Relaxed structures from a DFT study of an adlayer of atomic N on Ni(111)

They can include metastable forms and reference structures, such as a clean host or a free molecule. Learned potentials proposed many of the starting structures, and made any amorphous part.

A slab (NNi64, net moment 37.8 μB), relaxed in rev-vdW-DF2 with the first 32 atoms held:
65
Lattice="9.8909 0 0 -4.9455 8.5658 0 0 0 20" pbc="T T F"
Ni 0 0 6
Ni 2.473 0 6
Ni 4.946 0 6
Ni 7.418 0 6
Ni -1.236 2.141 6
Ni 1.236 2.141 6
Ni 3.709 2.141 6
Ni 6.182 2.141 6
Ni -2.473 4.283 6
Ni 0 4.283 6
Ni 2.473 4.283 6
Ni 4.946 4.283 6
Ni -3.709 6.424 6
Ni -1.236 6.424 6
Ni 1.236 6.424 6
Ni 3.709 6.424 6
Ni 0 1.428 8.019
Ni 2.473 1.428 8.019
Ni 4.946 1.428 8.019
Ni 7.418 1.428 8.019
Ni -1.236 3.569 8.019
Ni 1.236 3.569 8.019
Ni 3.709 3.569 8.019
Ni 6.182 3.569 8.019
Ni -2.473 5.71 8.019
Ni 0 5.71 8.019
Ni 2.473 5.71 8.019
Ni 4.946 5.71 8.019
Ni -3.709 7.852 8.019
Ni -1.236 7.852 8.019
Ni 1.236 7.852 8.019
Ni 3.709 7.852 8.019
Ni 1.24 0.71 10.022
Ni 3.714 0.71 10.022
Ni 6.189 0.704 10.042
Ni 8.655 0.704 10.043
Ni 7.423 2.847 10.031
Ni 0.004 2.852 10.029
Ni 2.477 2.853 10.022
Ni 4.95 2.852 10.029
Ni -1.229 4.994 10.031
Ni 1.244 5 10.043
Ni 3.712 5.001 10.043
Ni 6.185 4.994 10.031
Ni -2.468 7.133 10.029
Ni 0.011 7.135 10.042
Ni 2.477 7.135 10.007
Ni 4.943 7.132 10.043
Ni 0.051 0.018 12.017
Ni 4.911 0.021 12.019
Ni 1.244 2.138 12.023
Ni 3.716 2.138 12.022
Ni -1.224 2.151 12.031
Ni 6.184 2.151 12.029
Ni 2.482 4.231 12.018
Ni -2.465 4.278 12.029
Ni -0.003 4.267 12.031
Ni 4.965 4.268 12.03
Ni -3.687 6.414 12.029
Ni -1.243 6.417 12.029
Ni -2.465 8.562 12.022
Ni 7.428 0.046 12.122
Ni 1.2 6.392 12.121
Ni 3.759 6.395 12.125
N 2.476 7.136 13.054

A slab (NNi64, net moment 37.9 μB), relaxed in rev-vdW-DF2 with the first 32 atoms held:
65
Lattice="9.8909 0 0 -4.9455 8.5658 0 0 0 20" pbc="T T F"
Ni 0 0 6
Ni 2.473 0 6
Ni 4.946 0 6
Ni 7.418 0 6
Ni -1.236 2.141 6
Ni 1.236 2.141 6
Ni 3.709 2.141 6
Ni 6.182 2.141 6
Ni -2.473 4.283 6
Ni 0 4.283 6
Ni 2.473 4.283 6
Ni 4.946 4.283 6
Ni -3.709 6.424 6
Ni -1.236 6.424 6
Ni 1.236 6.424 6
Ni 3.709 6.424 6
Ni 0 1.428 8.019
Ni 2.473 1.428 8.019
Ni 4.946 1.428 8.019
Ni 7.418 1.428 8.019
Ni -1.236 3.569 8.019
Ni 1.236 3.569 8.019
Ni 3.709 3.569 8.019
Ni 6.182 3.569 8.019
Ni -2.473 5.71 8.019
Ni 0 5.71 8.019
Ni 2.473 5.71 8.019
Ni 4.946 5.71 8.019
Ni -3.709 7.852 8.019
Ni -1.236 7.852 8.019
Ni 1.236 7.852 8.019
Ni 3.709 7.852 8.019
Ni 1.239 0.715 10.027
Ni 3.715 0.716 10.027
Ni 6.188 0.713 10.037
Ni 8.658 0.711 10.036
Ni -0.003 2.848 10.042
Ni 4.958 2.848 10.045
Ni 2.476 2.855 10.026
Ni 7.421 2.85 10.036
Ni -1.23 4.99 10.028
Ni 1.241 4.994 10.027
Ni 3.712 4.994 10.025
Ni 6.183 4.991 10.028
Ni -2.467 7.135 10.03
Ni 0.009 7.136 10.028
Ni 2.477 7.144 10.042
Ni 4.946 7.135 10.027
Ni 1.25 2.138 12.024
Ni 3.706 2.142 12.023
Ni -2.469 4.332 12.017
Ni 0.011 4.285 12.025
Ni 2.477 4.28 12.027
Ni 4.944 4.285 12.023
Ni -3.703 6.421 12.026
Ni -1.23 6.42 12.029
Ni 1.24 6.415 12.025
Ni 3.719 6.415 12.024
Ni -4.893 8.536 12.018
Ni -0.04 8.538 12.017
Ni -2.466 8.562 12.026
Ni -1.199 2.159 12.14
Ni 6.159 2.154 12.144
Ni 2.477 8.526 12.14
N 7.433 1.42 13.101

A slab (N4Ni64, net moment 31.6 μB), relaxed in rev-vdW-DF2 with the first 32 atoms held:
68
Lattice="9.8909 0 0 -4.9455 8.5658 0 0 0 20" pbc="T T F"
Ni 0 0 6
Ni 2.473 0 6
Ni 4.946 0 6
Ni 7.418 0 6
Ni -1.236 2.141 6
Ni 1.236 2.141 6
Ni 3.709 2.141 6
Ni 6.182 2.141 6
Ni -2.473 4.283 6
Ni 0 4.283 6
Ni 2.473 4.283 6
Ni 4.946 4.283 6
Ni -3.709 6.424 6
Ni -1.236 6.424 6
Ni 1.236 6.424 6
Ni 3.709 6.424 6
Ni 0 1.428 8.019
Ni 2.473 1.428 8.019
Ni 4.946 1.428 8.019
Ni 7.418 1.428 8.019
Ni -1.236 3.569 8.019
Ni 1.236 3.569 8.019
Ni 3.709 3.569 8.019
Ni 6.182 3.569 8.019
Ni -2.473 5.71 8.019
Ni 0 5.71 8.019
Ni 2.473 5.71 8.019
Ni 4.946 5.71 8.019
Ni -3.709 7.852 8.019
Ni -1.236 7.852 8.019
Ni 1.236 7.852 8.019
Ni 3.709 7.852 8.019
Ni 1.239 0.712 9.992
Ni 3.71 0.712 10.027
Ni 6.192 0.707 10.022
Ni 8.667 0.714 10.039
Ni 2.47 2.853 10.046
Ni 4.957 2.852 10.037
Ni 7.418 2.86 10.036
Ni -1.23 4.989 10.043
Ni 1.244 4.99 9.997
Ni 3.714 4.988 10.047
Ni 6.184 4.992 9.992
Ni -2.475 7.135 10.035
Ni 0.014 7.128 10.021
Ni 2.479 7.137 10.04
Ni 4.951 7.135 10.034
Ni -0.001 2.85 10.063
Ni 3.745 2.124 12.005
Ni 3.714 6.434 11.999
Ni -1.208 6.452 11.992
Ni -0.019 8.538 12.004
Ni 1.237 2.129 12.108
Ni 6.158 2.091 12.115
Ni 8.637 2.166 12.128
Ni 2.515 4.246 12.115
Ni 4.933 4.233 12.103
Ni -2.44 4.304 12.1
Ni -0.01 4.271 12.106
Ni -3.7 6.427 12.094
Ni 1.25 6.459 12.107
Ni -2.409 8.538 12.103
Ni 2.491 8.529 12.132
Ni 4.952 8.522 12.097
N 1.27 0.676 13.067
N 7.414 1.404 13.116
N 1.255 4.999 13.064
N 6.169 4.988 13.071

A slab (N4Ni64, net moment 31.5 μB), relaxed in rev-vdW-DF2 with the first 32 atoms held:
68
Lattice="9.8909 0 0 -4.9455 8.5658 0 0 0 20" pbc="T T F"
Ni 0 0 6
Ni 2.473 0 6
Ni 4.946 0 6
Ni 7.418 0 6
Ni -1.236 2.141 6
Ni 1.236 2.141 6
Ni 3.709 2.141 6
Ni 6.182 2.141 6
Ni -2.473 4.283 6
Ni 0 4.283 6
Ni 2.473 4.283 6
Ni 4.946 4.283 6
Ni -3.709 6.424 6
Ni -1.236 6.424 6
Ni 1.236 6.424 6
Ni 3.709 6.424 6
Ni 0 1.428 8.019
Ni 2.473 1.428 8.019
Ni 4.946 1.428 8.019
Ni 7.418 1.428 8.019
Ni -1.236 3.569 8.019
Ni 1.236 3.569 8.019
Ni 3.709 3.569 8.019
Ni 6.182 3.569 8.019
Ni -2.473 5.71 8.019
Ni 0 5.71 8.019
Ni 2.473 5.71 8.019
Ni 4.946 5.71 8.019
Ni -3.709 7.852 8.019
Ni -1.236 7.852 8.019
Ni 1.236 7.852 8.019
Ni 3.709 7.852 8.019
Ni 1.241 0.712 10.024
Ni 3.714 0.712 9.993
Ni 6.177 0.709 10.04
Ni 8.657 0.707 10.026
Ni -0.003 2.848 10.017
Ni 4.955 2.845 10.038
Ni 2.482 2.855 10.043
Ni 7.423 2.856 10.03
Ni -1.23 4.993 10.02
Ni 1.241 4.998 10.026
Ni 3.714 4.995 10.024
Ni 6.185 4.997 10.027
Ni -2.464 7.142 10.038
Ni 2.474 7.143 10.04
Ni 4.95 7.13 10.043
Ni 0.005 7.132 10.055
Ni 1.21 2.156 12.001
Ni 0.018 4.231 11.992
Ni 4.954 4.257 11.999
Ni -4.92 8.548 12.006
Ni 2.429 0.031 12.092
Ni 7.42 0.01 12.132
Ni -1.194 2.154 12.12
Ni 3.729 2.185 12.103
Ni 6.201 2.175 12.117
Ni 2.481 4.25 12.134
Ni -2.469 4.287 12.116
Ni -3.718 6.446 12.13
Ni -1.205 6.384 12.113
Ni 1.235 6.419 12.13
Ni 3.744 6.442 12.119
Ni -0.009 8.514 12.098
N 3.703 0.727 13.056
N 7.449 1.449 13.113
N -2.473 5.713 13.117
N 2.502 5.702 13.1

A slab (N4Ni64, net moment 31.8 μB), relaxed in rev-vdW-DF2 with the first 32 atoms held:
68
Lattice="9.8909 0 0 -4.9455 8.5658 0 0 0 20" pbc="T T F"
Ni 0 0 6
Ni 2.473 0 6
Ni 4.946 0 6
Ni 7.418 0 6
Ni -1.236 2.141 6
Ni 1.236 2.141 6
Ni 3.709 2.141 6
Ni 6.182 2.141 6
Ni -2.473 4.283 6
Ni 0 4.283 6
Ni 2.473 4.283 6
Ni 4.946 4.283 6
Ni -3.709 6.424 6
Ni -1.236 6.424 6
Ni 1.236 6.424 6
Ni 3.709 6.424 6
Ni 0 1.428 8.019
Ni 2.473 1.428 8.019
Ni 4.946 1.428 8.019
Ni 7.418 1.428 8.019
Ni -1.236 3.569 8.019
Ni 1.236 3.569 8.019
Ni 3.709 3.569 8.019
Ni 6.182 3.569 8.019
Ni -2.473 5.71 8.019
Ni 0 5.71 8.019
Ni 2.473 5.71 8.019
Ni 4.946 5.71 8.019
Ni -3.709 7.852 8.019
Ni -1.236 7.852 8.019
Ni 1.236 7.852 8.019
Ni 3.709 7.852 8.019
Ni 1.245 0.713 10.049
Ni 3.717 0.707 10.039
Ni 6.19 0.712 9.995
Ni 8.657 0.715 10.04
Ni 7.426 2.849 10.039
Ni 0.008 2.853 9.995
Ni 2.475 2.856 10.04
Ni 4.954 2.854 10.049
Ni -1.227 4.995 10.049
Ni 1.244 4.99 10.039
Ni 3.717 4.995 9.995
Ni 6.185 4.998 10.04
Ni -2.464 7.136 9.995
Ni 0.003 7.139 10.04
Ni 2.482 7.137 10.049
Ni 4.954 7.132 10.039
Ni 3.71 2.126 12.002
Ni 7.419 4.268 12.002
Ni 1.237 6.41 12.002
Ni 4.946 8.551 12.002
Ni 2.495 0.033 12.108
Ni -1.214 2.138 12.104
Ni 1.291 2.126 12.116
Ni 6.205 2.175 12.109
Ni 0.023 4.317 12.108
Ni 2.495 4.279 12.104
Ni 5 4.267 12.116
Ni -3.687 6.42 12.104
Ni -1.182 6.409 12.116
Ni 3.732 6.458 12.108
Ni 0.022 8.562 12.104
Ni 2.527 8.55 12.116
N 6.215 0.724 13.081
N 0.034 2.866 13.08
N 3.743 5.007 13.079
N -2.439 7.149 13.08

A slab (N4Ni64, net moment 31.6 μB), relaxed in rev-vdW-DF2 with the first 32 atoms held:
68
Lattice="9.8909 0 0 -4.9455 8.5658 0 0 0 20" pbc="T T F"
Ni 0 0 6
Ni 2.473 0 6
Ni 4.946 0 6
Ni 7.418 0 6
Ni -1.236 2.141 6
Ni 1.236 2.141 6
Ni 3.709 2.141 6
Ni 6.182 2.141 6
Ni -2.473 4.283 6
Ni 0 4.283 6
Ni 2.473 4.283 6
Ni 4.946 4.283 6
Ni -3.709 6.424 6
Ni -1.236 6.424 6
Ni 1.236 6.424 6
Ni 3.709 6.424 6
Ni 0 1.428 8.019
Ni 2.473 1.428 8.019
Ni 4.946 1.428 8.019
Ni 7.418 1.428 8.019
Ni -1.236 3.569 8.019
Ni 1.236 3.569 8.019
Ni 3.709 3.569 8.019
Ni 6.182 3.569 8.019
Ni -2.473 5.71 8.019
Ni 0 5.71 8.019
Ni 2.473 5.71 8.019
Ni 4.946 5.71 8.019
Ni -3.709 7.852 8.019
Ni -1.236 7.852 8.019
Ni 1.236 7.852 8.019
Ni 3.709 7.852 8.019
Ni 1.236 0.717 10.025
Ni 3.724 0.703 10.021
Ni 6.192 0.709 10.028
Ni 8.654 0.713 10.05
Ni 0.004 2.854 9.996
Ni 2.473 2.86 10.043
Ni 4.949 2.854 10.025
Ni 7.428 2.86 10.046
Ni -1.228 4.988 10.039
Ni 3.711 4.997 9.991
Ni 6.178 4.998 10.033
Ni -2.463 7.135 10.023
Ni 0.002 7.13 10.034
Ni 2.483 7.13 10.039
Ni 4.954 7.134 10.036
Ni 1.241 5.001 10.056
Ni 2.488 0.037 11.999
Ni 3.73 2.089 11.999
Ni 6.18 2.151 12.012
Ni -4.922 8.55 12.008
Ni 4.926 0.014 12.12
Ni 7.455 0.003 12.143
Ni 1.286 2.102 12.107
Ni 8.618 2.124 12.116
Ni 4.95 4.218 12.09
Ni 0.027 4.286 12.098
Ni 2.471 4.28 12.104
Ni 7.375 4.268 12.125
Ni -1.234 6.413 12.126
Ni 1.221 6.427 12.12
Ni 3.774 6.444 12.096
Ni -3.683 6.472 12.115
N 0.02 2.826 13.056
N 3.732 4.993 13.064
N -2.475 5.705 13.118
N 1.233 7.871 13.109

A slab (N6Ni64, net moment 28.4 μB), relaxed in rev-vdW-DF2 with the first 32 atoms held:
70
Lattice="9.8909 0 0 -4.9455 8.5658 0 0 0 20" pbc="T T F"
Ni 0 0 6
Ni 2.473 0 6
Ni 4.946 0 6
Ni 7.418 0 6
Ni -1.236 2.141 6
Ni 1.236 2.141 6
Ni 3.709 2.141 6
Ni 6.182 2.141 6
Ni -2.473 4.283 6
Ni 0 4.283 6
Ni 2.473 4.283 6
Ni 4.946 4.283 6
Ni -3.709 6.424 6
Ni -1.236 6.424 6
Ni 1.236 6.424 6
Ni 3.709 6.424 6
Ni 0 1.428 8.019
Ni 2.473 1.428 8.019
Ni 4.946 1.428 8.019
Ni 7.418 1.428 8.019
Ni -1.236 3.569 8.019
Ni 1.236 3.569 8.019
Ni 3.709 3.569 8.019
Ni 6.182 3.569 8.019
Ni -2.473 5.71 8.019
Ni 0 5.71 8.019
Ni 2.473 5.71 8.019
Ni 4.946 5.71 8.019
Ni -3.709 7.852 8.019
Ni -1.236 7.852 8.019
Ni 1.236 7.852 8.019
Ni 3.709 7.852 8.019
Ni 1.24 0.719 10.014
Ni 3.728 0.711 10.032
Ni 8.659 0.711 10.048
Ni 0.007 2.843 10.014
Ni 4.943 2.853 10.014
Ni 7.418 2.854 10.045
Ni -1.231 4.992 10.025
Ni 1.242 4.996 10.023
Ni 3.706 4.991 9.982
Ni 6.179 4.991 10.022
Ni -2.466 7.136 10.016
Ni 2.483 7.131 10.023
Ni 4.953 7.131 10.04
Ni 6.189 0.71 10.05
Ni 2.456 2.844 10.061
Ni -0.002 7.149 10.061
Ni 3.674 2.121 12.049
Ni 0.025 4.301 12.042
Ni -2.412 8.538 12.033
Ni 8.598 2.127 12.097
Ni 6.194 2.16 12.112
Ni 2.45 4.265 12.079
Ni 4.938 4.266 12.066
Ni 7.393 4.27 12.111
Ni -3.68 6.411 12.091
Ni -1.225 6.404 12.126
Ni 1.215 6.388 12.06
Ni 3.745 6.414 12.084
Ni 2.517 8.537 12.122
Ni 4.929 8.519 12.091
Ni 1.208 2.1 12.343
Ni 4.984 0.007 12.381
N 1.29 0.473 13.11
N 4.908 1.628 13.149
N -0.16 2.964 13.112
N 3.697 4.972 13.063
N -2.463 5.694 13.121
N 1.397 7.707 13.159

A slab (N6Ni64, net moment 28.8 μB), relaxed in rev-vdW-DF2 with the first 32 atoms held:
70
Lattice="9.8909 0 0 -4.9455 8.5658 0 0 0 20" pbc="T T F"
Ni 0 0 6
Ni 2.473 0 6
Ni 4.946 0 6
Ni 7.418 0 6
Ni -1.236 2.141 6
Ni 1.236 2.141 6
Ni 3.709 2.141 6
Ni 6.182 2.141 6
Ni -2.473 4.283 6
Ni 0 4.283 6
Ni 2.473 4.283 6
Ni 4.946 4.283 6
Ni -3.709 6.424 6
Ni -1.236 6.424 6
Ni 1.236 6.424 6
Ni 3.709 6.424 6
Ni 0 1.428 8.019
Ni 2.473 1.428 8.019
Ni 4.946 1.428 8.019
Ni 7.418 1.428 8.019
Ni -1.236 3.569 8.019
Ni 1.236 3.569 8.019
Ni 3.709 3.569 8.019
Ni 6.182 3.569 8.019
Ni -2.473 5.71 8.019
Ni 0 5.71 8.019
Ni 2.473 5.71 8.019
Ni 4.946 5.71 8.019
Ni -3.709 7.852 8.019
Ni -1.236 7.852 8.019
Ni 1.236 7.852 8.019
Ni 3.709 7.852 8.019
Ni 1.235 0.717 10.038
Ni 3.718 0.721 10.044
Ni 6.182 0.729 10.032
Ni 8.655 0.721 10.043
Ni 2.474 2.815 10.029
Ni 7.425 2.813 10.029
Ni -1.205 4.962 10.047
Ni 3.739 4.972 10.047
Ni -2.479 7.194 10.049
Ni 0.007 7.183 10.029
Ni 4.947 7.169 10.027
Ni 0.009 2.833 10.05
Ni 4.937 2.849 10.056
Ni 1.19 4.973 10.057
Ni 6.156 4.961 10.072
Ni 2.476 7.19 10.067
N -2.467 5.731 11.186
N 2.456 5.7 11.187
Ni 9.871 0.031 12.005
Ni 6.163 2.155 12.008
Ni 4.969 0.027 12.125
Ni -1.211 2.105 12.135
Ni 1.247 2.122 12.135
Ni 3.755 2.126 12.137
Ni -1.163 6.483 12.15
Ni 2.494 0.022 12.174
Ni 7.464 0.063 12.179
Ni 2.489 4.199 12.163
Ni 4.962 4.203 12.237
Ni 0.048 4.258 12.216
Ni 7.439 4.204 12.255
Ni -3.733 6.464 12.314
Ni 1.229 6.478 12.327
Ni 3.769 6.46 12.26
N 2.496 1.462 13.16
N -1.145 3.483 13.206
N 1.246 8.012 13.213
N 4.939 5.606 13.264

A slab (N6Ni64, net moment 28.7 μB), relaxed in rev-vdW-DF2 with the first 32 atoms held:
70
Lattice="9.8909 0 0 -4.9455 8.5658 0 0 0 20" pbc="T T F"
Ni 0 0 6
Ni 2.473 0 6
Ni 4.946 0 6
Ni 7.418 0 6
Ni -1.236 2.141 6
Ni 1.236 2.141 6
Ni 3.709 2.141 6
Ni 6.182 2.141 6
Ni -2.473 4.283 6
Ni 0 4.283 6
Ni 2.473 4.283 6
Ni 4.946 4.283 6
Ni -3.709 6.424 6
Ni -1.236 6.424 6
Ni 1.236 6.424 6
Ni 3.709 6.424 6
Ni 0 1.428 8.019
Ni 2.473 1.428 8.019
Ni 4.946 1.428 8.019
Ni 7.418 1.428 8.019
Ni -1.236 3.569 8.019
Ni 1.236 3.569 8.019
Ni 3.709 3.569 8.019
Ni 6.182 3.569 8.019
Ni -2.473 5.71 8.019
Ni 0 5.71 8.019
Ni 2.473 5.71 8.019
Ni 4.946 5.71 8.019
Ni -3.709 7.852 8.019
Ni -1.236 7.852 8.019
Ni 1.236 7.852 8.019
Ni 3.709 7.852 8.019
Ni 1.234 0.713 10.013
Ni 3.704 0.706 10.023
Ni 6.184 0.706 10.023
Ni 8.663 0.714 10.023
Ni 7.416 2.846 10.041
Ni 0.003 2.855 9.987
Ni 2.48 2.85 10.037
Ni 4.948 2.856 10.021
Ni -1.229 4.989 10.02
Ni 1.242 4.998 10.044
Ni 3.711 5.006 10.008
Ni 6.19 5.012 10.034
Ni -2.472 7.135 10.047
Ni 0 7.139 10.042
Ni 2.486 7.129 10.015
Ni 4.944 7.115 10.085
Ni 7.446 0.038 12.045
Ni 4.989 4.273 12.029
Ni 4.915 8.556 12.048
Ni 2.46 0.017 12.103
Ni 1.266 2.142 12.076
Ni 3.703 2.118 12.104
Ni 6.194 2.126 12.12
Ni 8.637 2.138 12.085
Ni 2.479 4.245 12.082
Ni 7.396 4.239 12.062
Ni 0.022 4.29 12.086
Ni -1.201 6.407 12.106
Ni 1.195 6.43 12.084
Ni -0.025 8.553 12.107
Ni -3.658 6.436 12.38
Ni 3.661 6.395 12.368
N 4.943 1.419 13.111
N 0.012 2.841 13.057
N 3.76 4.774 13.125
N 2.295 7.279 13.129
N -2.298 5.56 13.155
N -3.755 8.047 13.157

A slab (N6Ni64, net moment 29.4 μB), relaxed in rev-vdW-DF2 with the first 32 atoms held:
70
Lattice="9.8909 0 0 -4.9455 8.5658 0 0 0 20" pbc="T T F"
Ni 0 0 6
Ni 2.473 0 6
Ni 4.946 0 6
Ni 7.418 0 6
Ni -1.236 2.141 6
Ni 1.236 2.141 6
Ni 3.709 2.141 6
Ni 6.182 2.141 6
Ni -2.473 4.283 6
Ni 0 4.283 6
Ni 2.473 4.283 6
Ni 4.946 4.283 6
Ni -3.709 6.424 6
Ni -1.236 6.424 6
Ni 1.236 6.424 6
Ni 3.709 6.424 6
Ni 0 1.428 8.019
Ni 2.473 1.428 8.019
Ni 4.946 1.428 8.019
Ni 7.418 1.428 8.019
Ni -1.236 3.569 8.019
Ni 1.236 3.569 8.019
Ni 3.709 3.569 8.019
Ni 6.182 3.569 8.019
Ni -2.473 5.71 8.019
Ni 0 5.71 8.019
Ni 2.473 5.71 8.019
Ni 4.946 5.71 8.019
Ni -3.709 7.852 8.019
Ni -1.236 7.852 8.019
Ni 1.236 7.852 8.019
Ni 3.709 7.852 8.019
Ni 1.23 0.717 10.044
Ni 3.706 0.714 10.047
Ni 6.188 0.716 10.042
Ni 8.65 0.723 10.026
Ni 2.484 2.847 10.014
Ni 0.004 2.861 10.031
Ni 7.411 2.852 10.006
Ni -1.233 5.004 10.044
Ni 1.245 4.992 10.016
Ni 3.713 5 10.024
Ni 6.183 4.994 10.009
Ni -2.459 7.135 10.013
Ni -0.001 7.135 10.038
Ni 2.474 7.136 10.023
Ni 4.953 7.143 10.025
Ni 4.948 2.838 10.073
Ni 4.947 4.316 11.978
Ni 7.388 4.315 12.049
Ni 2.423 0.013 12.082
Ni 9.867 0.03 12.119
Ni 1.21 2.144 12.08
Ni -1.191 2.166 12.062
Ni 0.012 4.3 12.089
Ni 2.519 4.316 12.068
Ni 1.252 6.421 12.076
Ni 3.731 6.401 12.11
Ni 6.16 6.386 12.063
Ni 2.472 8.535 12.106
Ni 0.023 8.557 12.059
Ni 3.702 2.134 12.31
Ni 6.221 2.142 12.306
Ni -1.232 6.441 12.315
N 2.344 2.948 13.122
N 7.58 2.967 13.117
N -2.625 7.197 13.123
N 3.704 7.827 13.111
N 4.97 1.282 13.206
N 0.127 5.674 13.159

A slab (N8Ni64, net moment 27.7 μB), relaxed in rev-vdW-DF2 with the first 32 atoms held:
72
Lattice="9.8909 0 0 -4.9455 8.5658 0 0 0 20" pbc="T T F"
Ni 0 0 6
Ni 2.473 0 6
Ni 4.946 0 6
Ni 7.418 0 6
Ni -1.236 2.141 6
Ni 1.236 2.141 6
Ni 3.709 2.141 6
Ni 6.182 2.141 6
Ni -2.473 4.283 6
Ni 0 4.283 6
Ni 2.473 4.283 6
Ni 4.946 4.283 6
Ni -3.709 6.424 6
Ni -1.236 6.424 6
Ni 1.236 6.424 6
Ni 3.709 6.424 6
Ni 0 1.428 8.019
Ni 2.473 1.428 8.019
Ni 4.946 1.428 8.019
Ni 7.418 1.428 8.019
Ni -1.236 3.569 8.019
Ni 1.236 3.569 8.019
Ni 3.709 3.569 8.019
Ni 6.182 3.569 8.019
Ni -2.473 5.71 8.019
Ni 0 5.71 8.019
Ni 2.473 5.71 8.019
Ni 4.946 5.71 8.019
Ni -3.709 7.852 8.019
Ni -1.236 7.852 8.019
Ni 1.236 7.852 8.019
Ni 3.709 7.852 8.019
Ni 1.228 0.723 10.02
Ni 6.186 0.724 10.04
Ni 2.489 2.805 10.036
Ni 7.436 2.814 10.044
Ni -1.197 4.961 10.031
Ni 1.202 4.968 10.032
Ni 3.764 4.958 10.035
Ni -2.482 7.197 10.033
Ni 0.009 7.178 10.009
Ni 4.946 7.168 10.02
Ni 3.716 0.727 10.051
Ni 8.65 0.731 10.067
Ni 0.003 2.832 10.062
Ni 4.942 2.837 10.073
Ni 6.149 4.946 10.082
Ni 2.478 7.206 10.078
N 2.48 5.687 11.144
N -2.462 5.734 11.152
Ni 0.033 0.005 12.064
Ni 2.494 0.004 12.124
Ni 1.276 2.138 12.082
Ni 6.23 2.116 12.065
Ni 2.516 4.187 12.124
Ni -1.163 6.459 12.148
Ni 0 8.556 12.063
Ni -2.421 4.23 12.229
Ni 0.081 4.254 12.167
Ni 3.783 6.44 12.207
Ni 1.209 6.412 12.272
Ni -3.708 6.482 12.291
Ni -1.188 2.128 12.36
Ni 3.749 2.094 12.38
Ni 2.453 8.557 12.431
Ni 4.995 4.258 12.497
N 2.351 1.355 13.2
N 8.825 0.604 13.253
N 5.148 2.687 13.282
N -1.11 3.664 13.258
N 4.959 5.805 13.349
N 1.036 7.846 13.259

A slab (N8Ni64, net moment 28.4 μB), relaxed in rev-vdW-DF2 with the first 32 atoms held:
72
Lattice="9.8909 0 0 -4.9455 8.5658 0 0 0 20" pbc="T T F"
Ni 0 0 6
Ni 2.473 0 6
Ni 4.946 0 6
Ni 7.418 0 6
Ni -1.236 2.141 6
Ni 1.236 2.141 6
Ni 3.709 2.141 6
Ni 6.182 2.141 6
Ni -2.473 4.283 6
Ni 0 4.283 6
Ni 2.473 4.283 6
Ni 4.946 4.283 6
Ni -3.709 6.424 6
Ni -1.236 6.424 6
Ni 1.236 6.424 6
Ni 3.709 6.424 6
Ni 0 1.428 8.019
Ni 2.473 1.428 8.019
Ni 4.946 1.428 8.019
Ni 7.418 1.428 8.019
Ni -1.236 3.569 8.019
Ni 1.236 3.569 8.019
Ni 3.709 3.569 8.019
Ni 6.182 3.569 8.019
Ni -2.473 5.71 8.019
Ni 0 5.71 8.019
Ni 2.473 5.71 8.019
Ni 4.946 5.71 8.019
Ni -3.709 7.852 8.019
Ni -1.236 7.852 8.019
Ni 1.236 7.852 8.019
Ni 3.709 7.852 8.019
Ni 1.24 0.711 10.029
Ni 6.163 0.697 10.007
Ni 8.655 0.71 10.003
Ni 0.029 2.85 10.041
Ni 2.483 2.84 10.024
Ni 7.436 2.808 10.004
Ni 6.165 4.948 9.987
Ni 1.226 4.99 10.046
Ni 2.464 7.118 10.005
Ni 0.006 7.175 10.049
Ni 4.912 7.164 9.973
Ni 3.703 0.722 10.072
Ni 4.942 2.825 10.059
Ni -1.229 5.027 10.096
Ni -2.503 7.194 10.063
Ni 3.745 4.998 10.21
N -2.634 5.767 11.256
Ni 7.425 0 11.975
Ni 6.255 2.04 11.996
N 4.039 4.967 12.043
Ni 1.132 6.394 12.045
Ni 4.882 8.517 11.984
Ni 1.313 1.958 12.081
Ni -1.157 2.073 12.09
Ni -0.055 4.268 12.131
Ni 7.369 4.154 12.179
Ni 2.317 4.273 12.209
Ni 5.613 5.972 12.179
Ni -1.299 6.609 12.23
Ni 4.338 3.271 12.737
Ni 3.458 6.515 12.992
N 2.5 2.728 13.095
N -1.222 3.454 13.143
Ni 3.413 1.195 13.319
N 5.192 1.712 13.311
N 1.915 7.45 13.254
N 5.053 7.36 13.328
Ni 0.355 8.409 13.313
Ni -3.158 7.893 13.394
N -1.402 7.934 13.442
